Relaxed structures from a DFT study of these cases:
- a 2-atom Pd cluster on bare tetragonal W2N(001), of the β-Mo2N type
- a single Pd adatom on bare tetragonal W2N(001), of the β-Mo2N type
- a 3-atom Pd cluster on bare tetragonal W2N(001), of the β-Mo2N type
- a 4-atom Pd cluster on bare tetragonal W2N(001), of the β-Mo2N type
- a 5-atom Pd cluster on bare tetragonal W2N(001), of the β-Mo2N type
- a 6-atom Pd cluster on bare tetragonal W2N(001), of the β-Mo2N type

They can include metastable forms and reference structures, such as a clean host or a free molecule. Learned potentials proposed many of the starting structures, and made any amorphous part.

A slab (N32PdW64), relaxed in PBEsol with the first 48 atoms held:
97
Lattice="12.1025 0 0 0 12.1025 0 0 0 24.8" pbc="T T F"
W 3.026 0 2
W 9.077 0 2
W 0 3.026 2
W 6.051 3.026 2
W 3.026 6.051 2
W 9.077 6.051 2
W 0 9.077 2
W 6.051 9.077 2
N 4.538 1.513 2.143
N 10.59 1.513 2.143
N 1.513 4.538 2.143
N 7.564 4.538 2.143
N 4.538 7.564 2.143
N 10.59 7.564 2.143
N 1.513 10.59 2.143
N 7.564 10.59 2.143
W 0 0 2.286
W 6.051 0 2.286
W 3.026 3.026 2.286
W 9.077 3.026 2.286
W 0 6.051 2.286
W 6.051 6.051 2.286
W 3.026 9.077 2.286
W 9.077 9.077 2.286
W 1.513 1.513 3.96
W 7.564 1.513 3.96
W 4.538 4.538 3.96
W 10.59 4.538 3.96
W 1.513 7.564 3.96
W 7.564 7.564 3.96
W 4.538 10.59 3.96
W 10.59 10.59 3.96
N 3.026 0 4.103
N 9.077 0 4.103
N 0 3.026 4.103
N 6.051 3.026 4.103
N 3.026 6.051 4.103
N 9.077 6.051 4.103
N 0 9.077 4.103
N 6.051 9.077 4.103
W 4.538 1.513 4.246
W 10.59 1.513 4.246
W 1.513 4.538 4.246
W 7.564 4.538 4.246
W 4.538 7.564 4.246
W 10.59 7.564 4.246
W 1.513 10.59 4.246
W 7.564 10.59 4.246
N 1.511 1.512 6.068
N 7.571 1.507 6.076
W 3.023 3.03 6.128
W 9.079 3.022 6.126
N 4.532 4.546 6.076
N 10.591 4.538 6.067
W 6.047 6.054 6.126
W 12.099 6.054 6.134
N 1.506 7.569 6.071
N 7.564 7.566 6.067
W 3.022 9.08 6.135
W 9.079 9.074 6.135
N 4.538 10.588 6.068
N 10.595 10.584 6.071
W 0.003 12.099 6.134
W 6.056 12.1 6.128
W 0.001 3.026 6.329
W 6.049 3.023 6.3
W 3.021 6.057 6.321
W 9.097 6.07 6.314
W 0.002 9.079 6.327
W 6.052 9.077 6.329
W 3.007 12.083 6.316
W 9.083 12.097 6.321
W 4.564 1.537 7.998
W 10.58 1.512 7.97
W 1.519 4.54 7.971
W 7.539 4.514 7.997
W 4.537 7.554 7.97
W 10.586 7.56 7.975
W 1.515 10.593 7.975
W 7.566 10.597 7.971
W 1.514 1.501 8.067
W 7.523 1.547 8.094
W 4.573 4.496 8.094
W 10.588 4.555 8.066
W 1.523 7.561 8.07
W 7.583 7.561 8.066
W 4.526 10.591 8.067
W 10.586 10.596 8.07
N 3 3.027 8.299
N 9.101 3.023 8.293
N 0.001 6.058 8.333
N 6.048 6.075 8.292
N 3.022 9.079 8.335
N 9.083 9.078 8.334
N 0.001 12.099 8.334
N 6.052 12.077 8.298
Pd 6.055 3.029 9.808

A slab (N32PdW64, net moment 0.1 μB), relaxed in r2SCAN+rVV10 with the first 48 atoms held:
97
Lattice="12.1025 0 0 0 12.1025 0 0 0 24.8" pbc="T T F"
W 3.026 0 2
W 9.077 0 2
W 0 3.026 2
W 6.051 3.026 2
W 3.026 6.051 2
W 9.077 6.051 2
W 0 9.077 2
W 6.051 9.077 2
N 4.538 1.513 2.143
N 10.59 1.513 2.143
N 1.513 4.538 2.143
N 7.564 4.538 2.143
N 4.538 7.564 2.143
N 10.59 7.564 2.143
N 1.513 10.59 2.143
N 7.564 10.59 2.143
W 0 0 2.286
W 6.051 0 2.286
W 3.026 3.026 2.286
W 9.077 3.026 2.286
W 0 6.051 2.286
W 6.051 6.051 2.286
W 3.026 9.077 2.286
W 9.077 9.077 2.286
W 1.513 1.513 3.96
W 7.564 1.513 3.96
W 4.538 4.538 3.96
W 10.59 4.538 3.96
W 1.513 7.564 3.96
W 7.564 7.564 3.96
W 4.538 10.59 3.96
W 10.59 10.59 3.96
N 3.026 0 4.103
N 9.077 0 4.103
N 0 3.026 4.103
N 6.051 3.026 4.103
N 3.026 6.051 4.103
N 9.077 6.051 4.103
N 0 9.077 4.103
N 6.051 9.077 4.103
W 4.538 1.513 4.246
W 10.59 1.513 4.246
W 1.513 4.538 4.246
W 7.564 4.538 4.246
W 4.538 7.564 4.246
W 10.59 7.564 4.246
W 1.513 10.59 4.246
W 7.564 10.59 4.246
W 6.054 0 6.129
N 1.512 1.514 6.074
N 7.571 1.508 6.08
W 3.025 3.03 6.129
W 9.079 3.025 6.127
N 4.532 4.547 6.08
N 10.591 4.54 6.072
W 6.049 6.055 6.127
W 12.099 6.056 6.139
N 1.506 7.572 6.076
N 7.564 7.567 6.072
W 3.022 9.082 6.14
W 9.08 9.074 6.139
N 4.538 10.59 6.074
N 10.596 10.585 6.076
W 0.004 12.1 6.139
W 0 3.027 6.347
W 6.05 3.026 6.317
W 3.021 6.06 6.336
W 9.096 6.072 6.333
W 0.002 9.08 6.345
W 6.051 9.079 6.347
W 3.008 12.086 6.334
W 9.084 12.099 6.336
W 4.562 1.537 7.998
W 10.579 1.514 7.972
W 1.523 4.543 7.972
W 7.542 4.518 7.997
W 4.538 7.555 7.972
W 10.589 7.564 7.978
W 1.515 10.594 7.98
W 7.567 10.602 7.972
W 1.513 1.498 8.081
W 7.52 1.554 8.103
W 4.579 4.495 8.104
W 10.591 4.56 8.08
W 1.524 7.559 8.084
W 7.585 7.567 8.08
W 4.522 10.59 8.081
W 10.583 10.601 8.083
N 2.999 3.028 8.313
N 9.103 3.027 8.308
N 6.051 6.079 8.307
N 6.052 12.078 8.313
N 0.002 6.061 8.357
N 3.02 9.079 8.359
N 9.085 9.081 8.357
N 0 12.099 8.358
Pd 6.054 3.03 9.847

A slab (N32PdW64), relaxed in RPBE with the first 48 atoms held:
97
Lattice="12.1025 0 0 0 12.1025 0 0 0 24.8" pbc="T T F"
W 3.026 0 2
W 9.077 0 2
W 0 3.026 2
W 6.051 3.026 2
W 3.026 6.051 2
W 9.077 6.051 2
W 0 9.077 2
W 6.051 9.077 2
N 4.538 1.513 2.143
N 10.59 1.513 2.143
N 1.513 4.538 2.143
N 7.564 4.538 2.143
N 4.538 7.564 2.143
N 10.59 7.564 2.143
N 1.513 10.59 2.143
N 7.564 10.59 2.143
W 0 0 2.286
W 6.051 0 2.286
W 3.026 3.026 2.286
W 9.077 3.026 2.286
W 0 6.051 2.286
W 6.051 6.051 2.286
W 3.026 9.077 2.286
W 9.077 9.077 2.286
W 1.513 1.513 3.96
W 7.564 1.513 3.96
W 4.538 4.538 3.96
W 10.59 4.538 3.96
W 1.513 7.564 3.96
W 7.564 7.564 3.96
W 4.538 10.59 3.96
W 10.59 10.59 3.96
N 3.026 0 4.103
N 9.077 0 4.103
N 0 3.026 4.103
N 6.051 3.026 4.103
N 3.026 6.051 4.103
N 9.077 6.051 4.103
N 0 9.077 4.103
N 6.051 9.077 4.103
W 4.538 1.513 4.246
W 10.59 1.513 4.246
W 1.513 4.538 4.246
W 7.564 4.538 4.246
W 4.538 7.564 4.246
W 10.59 7.564 4.246
W 1.513 10.59 4.246
W 7.564 10.59 4.246
N 1.512 1.514 6.133
N 7.57 1.508 6.139
N 4.532 4.545 6.139
N 10.59 4.539 6.133
N 1.508 7.57 6.137
N 7.563 7.565 6.133
N 4.538 10.59 6.133
N 10.594 10.585 6.137
W 6.054 0.002 6.21
W 3.026 3.029 6.211
W 9.076 3.023 6.211
W 6.048 6.051 6.211
W 12.1 6.054 6.214
W 3.023 9.08 6.214
W 9.079 9.075 6.214
W 0.002 12.101 6.214
W -0.001 3.026 6.417
W 6.051 3.026 6.387
W 3.021 6.056 6.409
W 9.095 6.071 6.402
W -0.001 9.077 6.417
W 6.05 9.077 6.417
W 3.006 12.084 6.402
W 9.081 12.099 6.409
W 4.567 1.542 8.116
W 10.582 1.512 8.087
W 1.52 4.54 8.086
W 7.536 4.511 8.116
W 4.537 7.558 8.087
W 10.586 7.561 8.09
W 1.516 10.594 8.09
W 7.565 10.598 8.086
W 1.507 1.494 8.173
W 7.52 1.559 8.204
W 4.584 4.495 8.204
W 10.596 4.557 8.174
W 1.52 7.556 8.178
W 7.581 7.571 8.173
W 4.52 10.584 8.173
W 10.581 10.598 8.178
N 2.996 3.026 8.442
N 9.106 3.027 8.443
N 6.051 6.081 8.443
N 6.051 12.074 8.442
N 0 6.059 8.493
N 3.018 9.077 8.493
N 9.084 9.078 8.492
N 12.101 12.096 8.493
Pd 6.05 3.026 10.04

A slab (N32Pd2W64), relaxed in PBEsol with the first 48 atoms held:
98
Lattice="12.1025 0 0 0 12.1025 0 0 0 24.8" pbc="T T F"
W 3.026 0 2
W 9.077 0 2
W 0 3.026 2
W 6.051 3.026 2
W 3.026 6.051 2
W 9.077 6.051 2
W 0 9.077 2
W 6.051 9.077 2
N 4.538 1.513 2.143
N 10.59 1.513 2.143
N 1.513 4.538 2.143
N 7.564 4.538 2.143
N 4.538 7.564 2.143
N 10.59 7.564 2.143
N 1.513 10.59 2.143
N 7.564 10.59 2.143
W 0 0 2.286
W 6.051 0 2.286
W 3.026 3.026 2.286
W 9.077 3.026 2.286
W 0 6.051 2.286
W 6.051 6.051 2.286
W 3.026 9.077 2.286
W 9.077 9.077 2.286
W 1.513 1.513 3.96
W 7.564 1.513 3.96
W 4.538 4.538 3.96
W 10.59 4.538 3.96
W 1.513 7.564 3.96
W 7.564 7.564 3.96
W 4.538 10.59 3.96
W 10.59 10.59 3.96
N 3.026 0 4.103
N 9.077 0 4.103
N 0 3.026 4.103
N 6.051 3.026 4.103
N 3.026 6.051 4.103
N 9.077 6.051 4.103
N 0 9.077 4.103
N 6.051 9.077 4.103
W 4.538 1.513 4.246
W 10.59 1.513 4.246
W 1.513 4.538 4.246
W 7.564 4.538 4.246
W 4.538 7.564 4.246
W 10.59 7.564 4.246
W 1.513 10.59 4.246
W 7.564 10.59 4.246
N 1.513 1.502 6.074
N 7.56 1.511 6.073
W 3.031 3.016 6.135
W 9.072 3.036 6.134
N 4.543 4.54 6.073
N 10.589 4.549 6.074
W 0.002 6.066 6.075
W 6.058 6.057 6.131
N 1.515 7.564 6.059
N 7.564 7.572 6.075
W 3.029 9.071 6.141
W 9.073 9.083 6.141
N 4.539 10.582 6.075
N 10.587 10.59 6.059
W 6.045 12.097 6.131
W 12.1 12.088 6.074
W 3.028 0.008 6.33
W 0 3.026 6.322
W 6.051 3.026 6.328
W 9.074 6.043 6.329
W 3.043 6.074 6.315
W 0 9.077 6.319
W 6.051 9.077 6.33
W 9.059 12.08 6.315
W 4.54 1.505 7.973
W 10.63 1.502 7.981
W 1.472 4.549 7.981
W 7.562 4.546 7.973
W 4.548 7.552 7.972
W 10.605 7.561 7.964
W 1.497 10.593 7.964
W 7.554 10.601 7.972
W 7.581 1.502 8.067
W 1.552 1.61 8.115
W 10.552 4.442 8.115
W 4.522 4.55 8.067
W 7.573 7.549 8.073
W 1.555 7.627 8.063
W 10.547 10.526 8.063
W 4.529 10.605 8.073
N 12.097 6.105 8.191
N 0.006 12.049 8.191
N 6.054 0.004 8.336
N 3.065 3.048 8.334
N 9.038 3.003 8.334
N 6.049 6.047 8.336
N 3.06 9.09 8.349
N 9.043 9.064 8.349
Pd 12.073 1.768 10.136
Pd 0.031 4.282 10.137

A slab (N32Pd2W64), relaxed in PBEsol with the first 48 atoms held:
98
Lattice="12.1025 0 0 0 12.1025 0 0 0 24.8" pbc="T T F"
W 3.026 0 2
W 9.077 0 2
W 0 3.026 2
W 6.051 3.026 2
W 3.026 6.051 2
W 9.077 6.051 2
W 0 9.077 2
W 6.051 9.077 2
N 4.538 1.513 2.143
N 10.59 1.513 2.143
N 1.513 4.538 2.143
N 7.564 4.538 2.143
N 4.538 7.564 2.143
N 10.59 7.564 2.143
N 1.513 10.59 2.143
N 7.564 10.59 2.143
W 0 0 2.286
W 6.051 0 2.286
W 3.026 3.026 2.286
W 9.077 3.026 2.286
W 0 6.051 2.286
W 6.051 6.051 2.286
W 3.026 9.077 2.286
W 9.077 9.077 2.286
W 1.513 1.513 3.96
W 7.564 1.513 3.96
W 4.538 4.538 3.96
W 10.59 4.538 3.96
W 1.513 7.564 3.96
W 7.564 7.564 3.96
W 4.538 10.59 3.96
W 10.59 10.59 3.96
N 3.026 0 4.103
N 9.077 0 4.103
N 0 3.026 4.103
N 6.051 3.026 4.103
N 3.026 6.051 4.103
N 9.077 6.051 4.103
N 0 9.077 4.103
N 6.051 9.077 4.103
W 4.538 1.513 4.246
W 10.59 1.513 4.246
W 1.513 4.538 4.246
W 7.564 4.538 4.246
W 4.538 7.564 4.246
W 10.59 7.564 4.246
W 1.513 10.59 4.246
W 7.564 10.59 4.246
N 1.505 1.49 6.097
N 7.568 1.496 6.056
W 3.053 3.036 6.117
W 9.027 3.059 6.082
N 4.55 4.53 6.068
N 10.578 4.535 6.067
W 6.055 6.061 6.12
W 12.089 6.056 6.115
N 1.528 7.561 6.053
N 7.552 7.574 6.062
W 3.061 9.066 6.101
W 9.061 9.09 6.121
N 4.536 10.593 6.064
N 10.59 10.577 6.093
W 6.049 12.099 6.131
W 12.087 12.081 6.227
W 3.011 0.015 6.343
W 0.007 3.003 6.287
W 6.07 3.038 6.32
W 9.065 6.048 6.305
W 3.07 6.079 6.302
W 0.004 9.042 6.296
W 6.05 9.078 6.33
W 9.074 12.051 6.344
W 10.574 7.508 7.939
W 4.543 1.502 7.958
W 10.56 1.627 7.961
W 1.493 4.537 7.964
W 7.577 4.545 7.967
W 1.552 7.512 8.041
W 4.538 7.561 7.977
W 7.553 10.6 7.975
W 7.582 1.496 8.05
W 1.671 1.75 8.114
W 10.669 4.531 8.078
W 4.583 4.591 8.063
W 7.567 7.53 8.059
W 1.433 10.434 8.081
W 4.529 10.609 8.061
W 10.612 10.362 8.164
N 6.054 0.009 8.341
N 9.03 3.072 8.27
N 0.011 6.086 8.306
N 6.071 6.071 8.341
N 9.01 9.031 8.333
N 3.067 9.053 8.309
N 3.165 3.135 8.357
N 0.009 10.372 9.389
Pd 0 0.3 9.501
Pd 12.076 2.96 9.774

A slab (N32Pd2W64), relaxed in r2SCAN+rVV10 with the first 48 atoms held:
98
Lattice="12.1025 0 0 0 12.1025 0 0 0 24.8" pbc="T T F"
W 3.026 0 2
W 9.077 0 2
W 0 3.026 2
W 6.051 3.026 2
W 3.026 6.051 2
W 9.077 6.051 2
W 0 9.077 2
W 6.051 9.077 2
N 4.538 1.513 2.143
N 10.59 1.513 2.143
N 1.513 4.538 2.143
N 7.564 4.538 2.143
N 4.538 7.564 2.143
N 10.59 7.564 2.143
N 1.513 10.59 2.143
N 7.564 10.59 2.143
W 0 0 2.286
W 6.051 0 2.286
W 3.026 3.026 2.286
W 9.077 3.026 2.286
W 0 6.051 2.286
W 6.051 6.051 2.286
W 3.026 9.077 2.286
W 9.077 9.077 2.286
W 1.513 1.513 3.96
W 7.564 1.513 3.96
W 4.538 4.538 3.96
W 10.59 4.538 3.96
W 1.513 7.564 3.96
W 7.564 7.564 3.96
W 4.538 10.59 3.96
W 10.59 10.59 3.96
N 3.026 0 4.103
N 9.077 0 4.103
N 0 3.026 4.103
N 6.051 3.026 4.103
N 3.026 6.051 4.103
N 9.077 6.051 4.103
N 0 9.077 4.103
N 6.051 9.077 4.103
W 4.538 1.513 4.246
W 10.59 1.513 4.246
W 1.513 4.538 4.246
W 7.564 4.538 4.246
W 4.538 7.564 4.246
W 10.59 7.564 4.246
W 1.513 10.59 4.246
W 7.564 10.59 4.246
W 0.005 6.066 6.044
W 12.097 12.088 6.044
N 1.506 1.495 6.084
N 7.562 1.514 6.081
W 3.026 3.014 6.146
W 9.077 3.038 6.146
N 4.541 4.538 6.081
N 10.596 4.556 6.084
W 6.057 6.059 6.137
N 1.511 7.557 6.063
N 7.568 7.577 6.082
N 4.535 10.577 6.082
N 10.591 10.597 6.063
W 6.045 12.095 6.137
W 3.023 9.064 6.152
W 9.079 9.09 6.151
W 3.032 0.011 6.346
W 0 3.026 6.34
W 6.051 3.026 6.346
W 9.071 6.041 6.345
W 3.047 6.074 6.335
W 0 9.077 6.333
W 6.051 9.077 6.348
W 9.056 12.08 6.335
W 4.54 1.504 7.978
W 10.637 1.495 7.982
W 7.563 4.547 7.977
W 1.466 4.556 7.982
W 4.551 7.552 7.978
W 10.614 7.554 7.964
W 1.488 10.599 7.964
W 7.551 10.602 7.978
W 7.58 1.498 8.082
W 1.573 1.633 8.13
W 10.53 4.418 8.13
W 4.523 4.553 8.082
N 12.098 6.098 8.15
W 7.572 7.539 8.087
W 1.567 7.652 8.079
W 10.535 10.502 8.079
W 4.531 10.615 8.087
N 0.004 12.056 8.149
N 6.054 0.008 8.363
N 9.025 2.989 8.372
N 3.078 3.063 8.372
N 6.048 6.043 8.363
N 9.029 9.05 8.377
N 3.074 9.104 8.377
Pd 12.083 1.762 10.163
Pd 0.02 4.289 10.163

A slab (N32Pd2W64), relaxed in RPBE with the first 48 atoms held:
98
Lattice="12.1025 0 0 0 12.1025 0 0 0 24.8" pbc="T T F"
W 3.026 0 2
W 9.077 0 2
W 0 3.026 2
W 6.051 3.026 2
W 3.026 6.051 2
W 9.077 6.051 2
W 0 9.077 2
W 6.051 9.077 2
N 4.538 1.513 2.143
N 10.59 1.513 2.143
N 1.513 4.538 2.143
N 7.564 4.538 2.143
N 4.538 7.564 2.143
N 10.59 7.564 2.143
N 1.513 10.59 2.143
N 7.564 10.59 2.143
W 0 0 2.286
W 6.051 0 2.286
W 3.026 3.026 2.286
W 9.077 3.026 2.286
W 0 6.051 2.286
W 6.051 6.051 2.286
W 3.026 9.077 2.286
W 9.077 9.077 2.286
W 1.513 1.513 3.96
W 7.564 1.513 3.96
W 4.538 4.538 3.96
W 10.59 4.538 3.96
W 1.513 7.564 3.96
W 7.564 7.564 3.96
W 4.538 10.59 3.96
W 10.59 10.59 3.96
N 3.026 0 4.103
N 9.077 0 4.103
N 0 3.026 4.103
N 6.051 3.026 4.103
N 3.026 6.051 4.103
N 9.077 6.051 4.103
N 0 9.077 4.103
N 6.051 9.077 4.103
W 4.538 1.513 4.246
W 10.59 1.513 4.246
W 1.513 4.538 4.246
W 7.564 4.538 4.246
W 4.538 7.564 4.246
W 10.59 7.564 4.246
W 1.513 10.59 4.246
W 7.564 10.59 4.246
N 1.512 1.506 6.132
N 7.563 1.514 6.14
N 4.54 4.537 6.14
N 10.591 4.545 6.132
N 1.516 7.563 6.119
N 7.565 7.57 6.141
N 4.538 10.584 6.141
N 10.587 10.591 6.119
W 3.022 3.016 6.222
W 9.081 3.035 6.222
W 0.001 6.058 6.156
W 6.058 6.053 6.213
W 3.026 9.072 6.217
W 9.077 9.082 6.217
W -0.001 12.096 6.156
W 6.045 12.1 6.213
W 3.028 0.007 6.419
W 0 3.026 6.424
W 6.051 3.026 6.418
W 9.075 6.045 6.418
W 3.04 6.066 6.402
W 0 9.077 6.401
W 6.051 9.077 6.416
W 9.063 12.088 6.402
W 4.539 1.506 8.092
W 10.632 1.503 8.116
W 1.471 4.548 8.116
W 7.563 4.545 8.091
W 4.545 7.553 8.086
W 10.6 7.567 8.079
W 1.503 10.586 8.079
W 7.557 10.601 8.086
W 7.575 1.501 8.176
W 1.536 1.589 8.229
W 10.567 4.462 8.229
W 4.528 4.551 8.176
W 1.555 7.622 8.165
W 7.569 7.551 8.181
W 10.548 10.531 8.165
W 4.534 10.603 8.181
N 12.097 6.11 8.32
N 0.006 12.044 8.32
N 6.054 0.004 8.495
N 3.061 3.044 8.482
N 9.042 3.008 8.482
N 6.049 6.048 8.495
N 3.062 9.087 8.503
N 9.041 9.067 8.503
Pd 12.097 1.739 10.366
Pd 0.006 4.311 10.366

A slab (N32Pd3W64), relaxed in PBEsol with the first 48 atoms held:
99
Lattice="12.1025 0 0 0 12.1025 0 0 0 24.8" pbc="T T F"
W 3.026 0 2
W 9.077 0 2
W 0 3.026 2
W 6.051 3.026 2
W 3.026 6.051 2
W 9.077 6.051 2
W 0 9.077 2
W 6.051 9.077 2
N 4.538 1.513 2.143
N 10.59 1.513 2.143
N 1.513 4.538 2.143
N 7.564 4.538 2.143
N 4.538 7.564 2.143
N 10.59 7.564 2.143
N 1.513 10.59 2.143
N 7.564 10.59 2.143
W 0 0 2.286
W 6.051 0 2.286
W 3.026 3.026 2.286
W 9.077 3.026 2.286
W 0 6.051 2.286
W 6.051 6.051 2.286
W 3.026 9.077 2.286
W 9.077 9.077 2.286
W 1.513 1.513 3.96
W 7.564 1.513 3.96
W 4.538 4.538 3.96
W 10.59 4.538 3.96
W 1.513 7.564 3.96
W 7.564 7.564 3.96
W 4.538 10.59 3.96
W 10.59 10.59 3.96
N 3.026 0 4.103
N 9.077 0 4.103
N 0 3.026 4.103
N 6.051 3.026 4.103
N 3.026 6.051 4.103
N 9.077 6.051 4.103
N 0 9.077 4.103
N 6.051 9.077 4.103
W 4.538 1.513 4.246
W 10.59 1.513 4.246
W 1.513 4.538 4.246
W 7.564 4.538 4.246
W 4.538 7.564 4.246
W 10.59 7.564 4.246
W 1.513 10.59 4.246
W 7.564 10.59 4.246
W 3.031 3.019 5.973
N 1.53 1.508 6.089
N 7.571 1.502 6.066
W 9.076 3.026 6.124
N 4.541 4.518 6.085
N 10.584 4.54 6.07
W 12.079 6.075 6.116
N 1.51 7.569 6.071
N 7.558 7.561 6.071
W 3.024 9.079 6.126
W 9.07 9.083 6.122
N 4.547 10.583 6.067
N 10.59 10.592 6.071
W 6.059 12.094 6.139
W 0.009 0.009 6.151
W 6.042 6.043 6.152
W 6.063 3.018 6.324
W 12.076 2.992 6.288
W 3.06 6.076 6.289
W 9.077 6.06 6.323
W 6.073 9.094 6.32
W 12.096 9.077 6.325
W 3.033 12.091 6.327
W 9.06 12.081 6.318
W 4.514 1.534 7.961
W 10.595 1.555 8.006
N 3.077 2.993 8.023
W 1.534 4.514 8.035
W 7.567 4.524 7.969
W 4.494 7.553 8.008
W 10.585 7.567 7.973
W 1.525 10.584 7.97
W 7.576 10.577 7.983
W 1.407 1.486 8.124
W 7.552 1.493 8.063
W 10.661 4.499 8.086
W 4.582 4.65 8.117
W 1.56 7.491 8.087
W 7.569 7.563 8.067
W 4.562 10.601 8.065
W 10.596 10.592 8.066
N 9.05 3.033 8.293
N 12.069 6.087 8.285
N 3.02 9.103 8.298
N 9.078 9.083 8.334
N 6.071 12.083 8.343
N 6.106 6.088 8.36
N 12.077 12.057 8.357
Pd 0.021 3.029 9.802
Pd 3.01 5.98 9.804
Pd 2.705 3.271 10.142

A slab (N32Pd3W64), relaxed in PBEsol with the first 48 atoms held:
99
Lattice="12.1025 0 0 0 12.1025 0 0 0 24.8" pbc="T T F"
W 3.026 0 2
W 9.077 0 2
W 0 3.026 2
W 6.051 3.026 2
W 3.026 6.051 2
W 9.077 6.051 2
W 0 9.077 2
W 6.051 9.077 2
N 4.538 1.513 2.143
N 10.59 1.513 2.143
N 1.513 4.538 2.143
N 7.564 4.538 2.143
N 4.538 7.564 2.143
N 10.59 7.564 2.143
N 1.513 10.59 2.143
N 7.564 10.59 2.143
W 0 0 2.286
W 6.051 0 2.286
W 3.026 3.026 2.286
W 9.077 3.026 2.286
W 0 6.051 2.286
W 6.051 6.051 2.286
W 3.026 9.077 2.286
W 9.077 9.077 2.286
W 1.513 1.513 3.96
W 7.564 1.513 3.96
W 4.538 4.538 3.96
W 10.59 4.538 3.96
W 1.513 7.564 3.96
W 7.564 7.564 3.96
W 4.538 10.59 3.96
W 10.59 10.59 3.96
N 3.026 0 4.103
N 9.077 0 4.103
N 0 3.026 4.103
N 6.051 3.026 4.103
N 3.026 6.051 4.103
N 9.077 6.051 4.103
N 0 9.077 4.103
N 6.051 9.077 4.103
W 4.538 1.513 4.246
W 10.59 1.513 4.246
W 1.513 4.538 4.246
W 7.564 4.538 4.246
W 4.538 7.564 4.246
W 10.59 7.564 4.246
W 1.513 10.59 4.246
W 7.564 10.59 4.246
W 0.007 12.095 5.974
W 6.049 0.002 6.125
N 1.517 1.493 6.088
N 7.559 1.515 6.071
W 9.052 3.05 6.117
N 4.534 4.537 6.072
N 10.588 4.544 6.072
W 6.044 6.058 6.121
W 12.101 6.053 6.126
N 1.523 7.557 6.068
N 7.566 7.567 6.072
W 3.033 9.069 6.139
N 4.546 10.58 6.067
N 10.609 10.585 6.089
W 3.016 3.017 6.152
W 9.086 9.086 6.152
W 6.051 3.033 6.324
W 0.035 3.051 6.288
W 3.047 6.068 6.321
W 9.07 6.051 6.324
W 0.01 9.068 6.326
W 6.034 9.055 6.32
W 3.035 12.092 6.325
W 9.05 12.067 6.288
W 4.542 1.499 7.968
W 10.607 1.495 8.034
W 1.468 4.531 8.005
W 7.559 4.543 7.973
W 4.552 7.551 7.982
W 10.603 7.56 7.968
W 1.489 10.613 7.963
W 7.57 10.634 8.004
N 0.045 12.064 8.023
W 7.64 1.468 8.087
W 1.554 1.621 8.12
W 4.543 4.533 8.067
W 10.637 4.461 8.087
W 1.536 7.576 8.065
W 7.571 7.563 8.066
W 4.526 10.567 8.064
W 10.482 10.553 8.123
N 6.024 0.007 8.296
N 9.04 3.062 8.288
N 6.049 6.056 8.335
N 12.096 6.079 8.298
N 3.045 9.058 8.346
N 3.076 3.061 8.36
N 9.044 9.029 8.36
Pd 9.127 0.011 9.805
Pd 12.088 2.959 9.806
Pd 11.825 0.251 10.132

A slab (N32Pd3W64), relaxed in PBEsol with the first 48 atoms held:
99
Lattice="12.1025 0 0 0 12.1025 0 0 0 24.8" pbc="T T F"
W 3.026 0 2
W 9.077 0 2
W 0 3.026 2
W 6.051 3.026 2
W 3.026 6.051 2
W 9.077 6.051 2
W 0 9.077 2
W 6.051 9.077 2
N 4.538 1.513 2.143
N 10.59 1.513 2.143
N 1.513 4.538 2.143
N 7.564 4.538 2.143
N 4.538 7.564 2.143
N 10.59 7.564 2.143
N 1.513 10.59 2.143
N 7.564 10.59 2.143
W 0 0 2.286
W 6.051 0 2.286
W 3.026 3.026 2.286
W 9.077 3.026 2.286
W 0 6.051 2.286
W 6.051 6.051 2.286
W 3.026 9.077 2.286
W 9.077 9.077 2.286
W 1.513 1.513 3.96
W 7.564 1.513 3.96
W 4.538 4.538 3.96
W 10.59 4.538 3.96
W 1.513 7.564 3.96
W 7.564 7.564 3.96
W 4.538 10.59 3.96
W 10.59 10.59 3.96
N 3.026 0 4.103
N 9.077 0 4.103
N 0 3.026 4.103
N 6.051 3.026 4.103
N 3.026 6.051 4.103
N 9.077 6.051 4.103
N 0 9.077 4.103
N 6.051 9.077 4.103
W 4.538 1.513 4.246
W 10.59 1.513 4.246
W 1.513 4.538 4.246
W 7.564 4.538 4.246
W 4.538 7.564 4.246
W 10.59 7.564 4.246
W 1.513 10.59 4.246
W 7.564 10.59 4.246
W 6.046 0.039 6.104
W 12.098 0.027 6.097
N 1.505 1.514 6.058
N 7.574 1.52 6.05
W 3.012 3.021 6.122
W 9.104 3.021 6.096
N 4.528 4.532 6.085
N 10.591 4.53 6.058
W 12.098 6.037 6.122
N 7.562 7.546 6.08
N 1.507 7.552 6.084
W 9.116 9.072 6.104
N 4.522 10.589 6.079
N 10.597 10.598 6.051
W 6.077 5.986 6.173
W 2.965 9.1 6.17
W 6.06 9.082 6.247
W 9.129 0.052 6.297
W 6.057 3.009 6.296
W 12.094 3.017 6.337
W 9.053 6.064 6.324
W 12.087 9.083 6.297
W 3.037 12.077 6.324
W 2.981 6.005 6.362
W 4.61 7.662 7.82
W 4.518 1.468 7.936
W 10.548 7.544 7.936
W 7.562 10.589 7.929
W 7.627 1.513 8.039
W 10.586 1.509 7.984
W 1.511 4.536 7.978
W 10.591 10.653 8.04
W 1.527 1.46 8.053
W 7.454 4.437 8.089
W 10.538 4.553 8.053
W 1.325 7.57 8.149
W 7.654 7.796 8.098
W 1.412 10.48 8.09
W 4.766 10.673 8.097
W 4.546 4.343 8.151
N 0.004 0.028 8.32
N 6.134 0.114 8.336
N 2.968 2.97 8.34
N 9.106 3.029 8.319
N 12.049 5.995 8.339
N 9.192 9.163 8.337
N 6.032 4.383 9.395
N 1.36 9.056 9.394
Pd 6.027 6.391 9.608
Pd 3.364 9.06 9.632
Pd 6.021 9.047 9.778
